Relaxed surfaces of BiTlCl6 (P312)

Miller indices refer to the conventional cell with roughly a = 6.7 Å, c = 6.0 Å. A slab's termination, or an adsorbate's site, needn't be the most stable one. Unless it was free, the lattice is the bulk crystal's, which may come from another functional.

A (0001) slab (3 Bi, 18 Cl and 3 Tl atoms), relaxed in r2SCAN+rVV10:
24
Lattice="6.7425 0 0 -3.3713 5.8392 0 0 0 29.5069" pbc="T T F"
Cl -0.977 2.011 7.22
Cl 2.118 3.988 7.22
Cl -1.141 5.68 7.22
Tl 0 3.893 8.748
Bi 0 0 8.762
Cl 1.075 2.039 10.236
Cl -2.143 3.889 10.236
Cl 1.068 5.75 10.236
Cl -1.042 2.024 13.254
Cl 2.139 3.925 13.254
Cl -1.097 5.73 13.254
Bi 0 0 14.753
Tl 0 3.893 14.753
Cl 1.042 2.024 16.253
Cl -2.139 3.925 16.253
Cl 1.097 5.73 16.253
Cl -1.075 2.039 19.271
Cl 2.143 3.889 19.271
Cl -1.068 5.75 19.271
Bi 0 0 20.745
Tl 0 3.893 20.759
Cl 0.977 2.011 22.286
Cl -2.118 3.988 22.286
Cl 1.141 5.68 22.286

A (11-22) slab (5 Bi, 30 Cl and 5 Tl atoms), relaxed in r2SCAN+rVV10:
40
Lattice="9.0333 0 0 0 11.6784 0 0 0 24.2682" pbc="T T F"
Cl 0.113 8.066 6.753
Cl 3.353 11.24 7.227
Cl 8.52 3.958 7.316
Cl 8.662 11.571 7.313
Bi 1.764 5.627 7.621
Tl 1.622 9.721 7.743
Cl 3.392 7.632 8.116
Cl 3.338 3.851 8.237
Cl 6.188 1.961 9.427
Cl 6.179 5.787 9.492
Cl 6.077 9.816 9.59
Tl 7.923 3.889 9.787
Bi 8.019 0.019 9.863
Cl 0.827 5.894 9.962
Cl 0.912 9.721 10.201
Cl 0.718 2.109 10.281
Cl 3.73 7.913 11.733
Cl 3.659 11.618 11.701
Cl 3.436 4.062 11.946
Bi 5.485 5.922 12.134
Tl 5.485 9.851 12.134
Cl 7.534 4.062 12.322
Cl 7.239 7.913 12.535
Cl 7.311 11.618 12.567
Cl 1.218 2.109 13.988
Cl 1.025 9.721 14.067
Cl 1.11 5.894 14.306
Bi 2.951 0.019 14.405
Tl 3.047 3.889 14.481
Cl 4.892 9.816 14.678
Cl 4.781 1.961 14.841
Cl 4.791 5.787 14.776
Cl 7.631 3.851 16.032
Cl 7.577 7.632 16.152
Tl 0.314 9.721 16.526
Bi 0.172 5.627 16.647
Cl 2.45 3.958 16.952
Cl 7.616 11.24 17.041
Cl 2.307 11.571 16.955
Cl 1.823 8.066 17.515

A (10-12) slab (4 Bi, 24 Cl and 4 Tl atoms), relaxed in r2SCAN+rVV10 with the first 12 atoms held:
32
Lattice="6.7425 0 0 0 13.1348 0 0 0 25.166" pbc="T T F"
Cl 2.281 4.737 10.864
Cl 1.09 11.313 10.88
Cl 5.53 3.091 11.711
Cl 4.584 9.666 11.727
Bi 0 5.503 12.17
Cl 2.302 1.412 12.575
Cl 1.069 7.988 12.591
Tl 3.371 3.772 13.061
Cl 5.653 12.68 13.536
Cl 4.461 6.121 13.552
Cl 1.212 4.475 14.4
Cl 2.159 11.034 14.384
Cl 4.523 2.615 7.243
Cl 2.644 12.107 7.26
Cl 5.632 9.888 8.244
Tl 2.989 1.29 8.437
Cl 2.116 8.381 8.992
Cl 0.814 1.628 9.281
Bi 3.394 10.739 9.506
Cl 5.764 6.618 9.896
Cl 4.457 0.018 10.172
Tl 0.014 8.983 10.426
Bi 3.348 0.329 14.825
Cl 4.386 2.806 15.254
Cl 5.654 9.27 15.34
Tl 0.026 11.783 15.708
Cl 1.121 1.003 16.172
Cl 2.121 7.621 16.254
Cl 5.687 5.901 16.879
Cl 4.619 12.488 17.025
Bi 6.737 8.085 17.33
Cl 0.982 10.869 17.842

A (10-11) slab (3 Bi, 18 Cl and 3 Tl atoms), relaxed in r2SCAN+rVV10 with the first 8 atoms held:
24
Lattice="6.7425 0 0 3.3713 8.3806 0 0 0 26.2723" pbc="T T F"
Cl 9.024 7.482 11.419
Cl 4.44 2.734 12.019
Bi 3.371 0.244 12.413
Cl 5.53 6.192 12.747
Cl 1.09 1.271 13.525
Tl 3.371 7.268 13.809
Cl 2.302 4.877 14.101
Cl 7.955 8.361 14.854
Cl 2.605 3.121 7.208
Cl 8.012 6.699 7.93
Bi 7.09 4.426 8.132
Cl 5.815 1.759 8.588
Cl 4.782 5.22 9.335
Tl 3.744 2.814 9.515
Cl 2.427 0.589 9.894
Cl 8.13 4.043 10.405
Cl 5.716 3.392 15.57
Cl 4.376 7.095 16.189
Bi 3.437 4.529 16.592
Cl 2.335 2.107 16.827
Tl 6.78 2.987 17.867
Cl 7.946 5.248 18.039
Cl 4.699 4.294 18.938
Cl 6.386 0.992 19.079

A (0001) slab (4 Bi, 24 Cl and 4 Tl atoms), relaxed in r2SCAN+rVV10 with the first 10 atoms held:
32
Lattice="6.7425 0 0 -3.3713 5.8392 0 0 0 35.5184" pbc="T T F"
Bi 0 0 14.753
Tl 0 3.893 14.753
Cl 1.069 2.017 16.265
Cl -2.159 3.905 16.265
Cl 1.09 5.757 16.265
Cl -1.069 2.017 19.253
Cl 2.159 3.905 19.253
Cl -1.09 5.757 19.253
Bi 0 0 20.765
Tl 0 3.893 20.765
Cl -0.977 2.011 7.22
Cl 2.118 3.988 7.22
Cl -1.141 5.68 7.22
Tl 0 3.893 8.748
Bi 0 0 8.762
Cl 1.075 2.039 10.236
Cl -2.143 3.889 10.236
Cl 1.068 5.75 10.236
Cl -1.042 2.024 13.254
Cl 2.139 3.925 13.254
Cl -1.097 5.73 13.254
Cl 1.042 2.024 22.264
Cl -2.139 3.925 22.264
Cl 1.097 5.73 22.264
Cl -1.075 2.039 25.283
Cl 2.143 3.889 25.283
Cl -1.068 5.75 25.283
Bi 0 0 26.756
Tl 0 3.893 26.771
Cl 0.977 2.011 28.298
Cl -2.118 3.988 28.298
Cl 1.141 5.68 28.298
